Relaxed crystal structures

ZnGaSbTe (R3m), relaxed in HSE06+D3:
{"group": "R3m", "cell": {"a": 4.268, "c": 21.012}, "sites": [["Zn", "3a", 0, 0, 0], ["Ga", "3a", 0, 0, 0.4971], ["Sb", "3a", 0, 0, 0.1235], ["Te", "3a", 0, 0, 0.6227]]}

ZnGaAsTe (R3m), relaxed in HSE06+D3:
{"group": "R3m", "cell": {"a": 4.088, "c": 20.441}, "sites": [["Zn", "3a", 0, 0, 0], ["Ga", "3a", 0, 0, 0.4865], ["As", "3a", 0, 0, 0.118], ["Te", "3a", 0, 0, 0.6156]]}
